Relaxed structures from a DFT study of atomic Rh adsorbed on Rh(111) precovered with 7.9 O per nm²

They can include metastable forms and reference structures, such as a clean host or a free molecule. Learned potentials proposed many of the starting structures, and made any amorphous part.

A slab (O8Rh65), relaxed in rev-vdW-DF2 with the first 32 atoms held:
73
Lattice="10.7803 0 0 -5.3901 9.336 0 0 0 22.5" pbc="T T F"
Rh 0 1.556 6
Rh 2.695 1.556 6
Rh 5.39 1.556 6
Rh 8.085 1.556 6
Rh -1.347 3.89 6
Rh 1.347 3.89 6
Rh 4.043 3.89 6
Rh 6.738 3.89 6
Rh -2.695 6.224 6
Rh 0 6.224 6
Rh 2.695 6.224 6
Rh 5.39 6.224 6
Rh -4.043 8.558 6
Rh -1.348 8.558 6
Rh 1.348 8.558 6
Rh 4.043 8.558 6
Rh 1.347 0.778 8.2
Rh 4.043 0.778 8.2
Rh 6.738 0.778 8.2
Rh 9.433 0.778 8.2
Rh 0 3.112 8.2
Rh 2.695 3.112 8.2
Rh 5.39 3.112 8.2
Rh 8.085 3.112 8.2
Rh -1.347 5.446 8.2
Rh 1.347 5.446 8.2
Rh 4.043 5.446 8.2
Rh 6.738 5.446 8.2
Rh -2.695 7.78 8.2
Rh 0 7.78 8.2
Rh 2.695 7.78 8.2
Rh 5.39 7.78 8.2
Rh 1.346 2.335 10.347
Rh 6.745 2.344 10.331
Rh 5.379 4.659 10.348
Rh 4.035 6.998 10.328
Rh 2.683 0.003 10.399
Rh 5.386 0.013 10.361
Rh -1.345 2.338 10.385
Rh 4.045 2.331 10.368
Rh -2.683 4.682 10.41
Rh 0.014 4.68 10.393
Rh 2.685 4.68 10.435
Rh -4.034 6.994 10.358
Rh -1.35 7.006 10.355
Rh 1.345 7.005 10.416
Rh -5.385 9.328 10.391
Rh 2.708 9.327 10.372
Rh 5.37 6.188 12.434
Rh -0.039 1.489 12.578
Rh 2.711 1.542 12.614
Rh 8.101 1.57 12.565
Rh -1.42 3.861 12.638
Rh 6.732 3.923 12.555
Rh -3.989 8.617 12.607
Rh -1.356 8.64 12.583
Rh 1.324 8.585 12.628
Rh 4.016 8.561 12.589
Rh 5.413 1.606 12.708
Rh 1.347 3.918 12.687
Rh 4.026 3.947 12.681
Rh -2.815 6.245 12.722
Rh -0.019 6.244 12.697
Rh 2.735 6.266 12.657
O -0.052 2.994 13.829
O 6.854 0.827 13.866
O 2.693 3.045 13.873
O 5.459 3.236 13.873
O -1.423 5.421 13.865
O -0.073 7.85 13.858
O 3.426 7.455 14.2
O -3.49 7.553 14.249
Rh 5.365 7.43 14.511

A slab (O8Rh65), relaxed in rev-vdW-DF2 with the first 32 atoms held:
73
Lattice="10.7803 0 0 -5.3901 9.336 0 0 0 22.5" pbc="T T F"
Rh 0 1.556 6
Rh 2.695 1.556 6
Rh 5.39 1.556 6
Rh 8.085 1.556 6
Rh -1.347 3.89 6
Rh 1.347 3.89 6
Rh 4.043 3.89 6
Rh 6.738 3.89 6
Rh -2.695 6.224 6
Rh 0 6.224 6
Rh 2.695 6.224 6
Rh 5.39 6.224 6
Rh -4.043 8.558 6
Rh -1.348 8.558 6
Rh 1.348 8.558 6
Rh 4.043 8.558 6
Rh 1.347 0.778 8.2
Rh 4.043 0.778 8.2
Rh 6.738 0.778 8.2
Rh 9.433 0.778 8.2
Rh 0 3.112 8.2
Rh 2.695 3.112 8.2
Rh 5.39 3.112 8.2
Rh 8.085 3.112 8.2
Rh -1.347 5.446 8.2
Rh 1.347 5.446 8.2
Rh 4.043 5.446 8.2
Rh 6.738 5.446 8.2
Rh -2.695 7.78 8.2
Rh 0 7.78 8.2
Rh 2.695 7.78 8.2
Rh 5.39 7.78 8.2
Rh 5.392 0.003 10.338
Rh -1.349 2.34 10.345
Rh 4.039 2.337 10.35
Rh 1.35 7.002 10.338
Rh 4.05 7 10.326
Rh 2.684 0.005 10.416
Rh 8.093 0.014 10.414
Rh 1.348 2.333 10.384
Rh 6.744 2.33 10.37
Rh 5.408 4.626 10.383
Rh -2.687 4.671 10.388
Rh -0.012 4.667 10.423
Rh 2.695 4.69 10.364
Rh -1.368 7.003 10.396
Rh 6.734 7.002 10.351
Rh 5.385 9.324 10.4
Rh 5.372 6.159 12.432
Rh -0.008 1.532 12.547
Rh 1.336 8.544 12.547
Rh 5.368 1.562 12.639
Rh 1.367 3.974 12.572
Rh 4.018 3.954 12.597
Rh 0.052 6.23 12.583
Rh 2.758 6.271 12.646
Rh -4.028 8.589 12.626
Rh -1.322 8.551 12.643
Rh 3.979 8.56 12.6
Rh 8.067 1.514 12.699
Rh 2.636 1.599 12.698
Rh 6.677 3.892 12.693
Rh -1.276 3.953 12.699
Rh -2.731 6.296 12.704
O 4.01 0.788 13.871
O -1.23 2.285 13.853
O 6.681 2.304 13.895
O 2.671 3.254 13.875
O -2.704 4.719 13.863
O 0.089 7.721 13.863
O 3.422 7.444 14.208
O -3.501 7.544 14.256
Rh 5.353 7.395 14.517

A slab (O8Rh65), relaxed in rev-vdW-DF2 with the first 32 atoms held:
73
Lattice="10.7803 0 0 -5.3901 9.336 0 0 0 22.5" pbc="T T F"
Rh 0 1.556 6
Rh 2.695 1.556 6
Rh 5.39 1.556 6
Rh 8.085 1.556 6
Rh -1.347 3.89 6
Rh 1.347 3.89 6
Rh 4.043 3.89 6
Rh 6.738 3.89 6
Rh -2.695 6.224 6
Rh 0 6.224 6
Rh 2.695 6.224 6
Rh 5.39 6.224 6
Rh -4.043 8.558 6
Rh -1.348 8.558 6
Rh 1.348 8.558 6
Rh 4.043 8.558 6
Rh 1.347 0.778 8.2
Rh 4.043 0.778 8.2
Rh 6.738 0.778 8.2
Rh 9.433 0.778 8.2
Rh 0 3.112 8.2
Rh 2.695 3.112 8.2
Rh 5.39 3.112 8.2
Rh 8.085 3.112 8.2
Rh -1.347 5.446 8.2
Rh 1.347 5.446 8.2
Rh 4.043 5.446 8.2
Rh 6.738 5.446 8.2
Rh -2.695 7.78 8.2
Rh 0 7.78 8.2
Rh 2.695 7.78 8.2
Rh 5.39 7.78 8.2
Rh 1.343 2.331 10.347
Rh 6.742 2.337 10.34
Rh -4.041 7.003 10.335
Rh 4.043 7.006 10.331
Rh 0.002 0.001 10.406
Rh 2.686 0.003 10.395
Rh 5.387 0.012 10.362
Rh 8.1 0.004 10.404
Rh 4.046 2.33 10.363
Rh 9.431 2.329 10.373
Rh 5.393 4.647 10.364
Rh -2.686 4.683 10.415
Rh 0.007 4.671 10.396
Rh 2.692 4.685 10.417
Rh -1.357 7 10.356
Rh 1.357 7.01 10.389
Rh 5.381 6.185 12.425
Rh -0.007 1.513 12.614
Rh 2.72 1.544 12.605
Rh 4.011 3.948 12.643
Rh -0.02 6.245 12.589
Rh -2.774 6.278 12.642
Rh 1.308 8.542 12.631
Rh -3.983 8.627 12.622
Rh -1.358 8.602 12.572
Rh 4.032 8.582 12.608
Rh 5.398 1.579 12.705
Rh 8.114 1.568 12.689
Rh -1.324 3.993 12.653
Rh 1.351 3.967 12.658
Rh 6.753 3.971 12.654
Rh 2.764 6.28 12.653
O 0.009 3.059 13.827
O 2.682 3.07 13.845
O 6.776 0.74 13.868
O 5.374 3.214 13.851
O 8.121 3.201 13.857
O -0.103 7.736 13.854
O -3.431 7.469 14.197
O 3.463 7.457 14.206
Rh 5.405 7.406 14.504

A slab (O8Rh64), relaxed in rev-vdW-DF2 with the first 32 atoms held:
72
Lattice="10.7803 0 0 -5.3901 9.336 0 0 0 22.5" pbc="T T F"
Rh 0 1.556 6
Rh 2.695 1.556 6
Rh 5.39 1.556 6
Rh 8.085 1.556 6
Rh -1.347 3.89 6
Rh 1.347 3.89 6
Rh 4.043 3.89 6
Rh 6.738 3.89 6
Rh -2.695 6.224 6
Rh 0 6.224 6
Rh 2.695 6.224 6
Rh 5.39 6.224 6
Rh -4.043 8.558 6
Rh -1.348 8.558 6
Rh 1.348 8.558 6
Rh 4.043 8.558 6
Rh 1.347 0.778 8.2
Rh 4.043 0.778 8.2
Rh 6.738 0.778 8.2
Rh 9.433 0.778 8.2
Rh 0 3.112 8.2
Rh 2.695 3.112 8.2
Rh 5.39 3.112 8.2
Rh 8.085 3.112 8.2
Rh -1.347 5.446 8.2
Rh 1.347 5.446 8.2
Rh 4.043 5.446 8.2
Rh 6.738 5.446 8.2
Rh -2.695 7.78 8.2
Rh 0 7.78 8.2
Rh 2.695 7.78 8.2
Rh 5.39 7.78 8.2
Rh 1.348 2.327 10.341
Rh 6.737 2.338 10.342
Rh -1.356 6.994 10.349
Rh 4.047 7.007 10.329
Rh 6.733 7.003 10.327
Rh 0.004 0.001 10.396
Rh 2.705 0.002 10.389
Rh 5.39 0.011 10.359
Rh 8.086 0.004 10.398
Rh 4.05 2.332 10.362
Rh 9.428 2.327 10.367
Rh 0.007 4.662 10.387
Rh 2.701 4.669 10.4
Rh 5.391 4.684 10.415
Rh 8.085 4.663 10.395
Rh 1.358 7.008 10.382
Rh -0.015 1.519 12.606
Rh 2.715 1.504 12.613
Rh 4.031 3.907 12.628
Rh -1.319 3.969 12.643
Rh -2.734 6.238 12.556
Rh -0.024 6.231 12.572
Rh 2.72 6.243 12.568
Rh 1.32 8.517 12.647
Rh -4.013 8.632 12.592
Rh -1.366 8.57 12.582
Rh 4.06 8.586 12.584
Rh 5.39 1.539 12.724
Rh 8.111 1.536 12.693
Rh 1.345 3.937 12.653
Rh 6.721 3.935 12.652
Rh 5.389 6.261 12.724
O 0.007 3.047 13.836
O 2.683 3.048 13.831
O 8.117 3.185 13.837
O 6.778 0.711 13.881
O 5.367 3.178 13.867
O -3.931 7.118 13.854
O 3.928 7.089 13.869
O -0.103 7.714 13.858
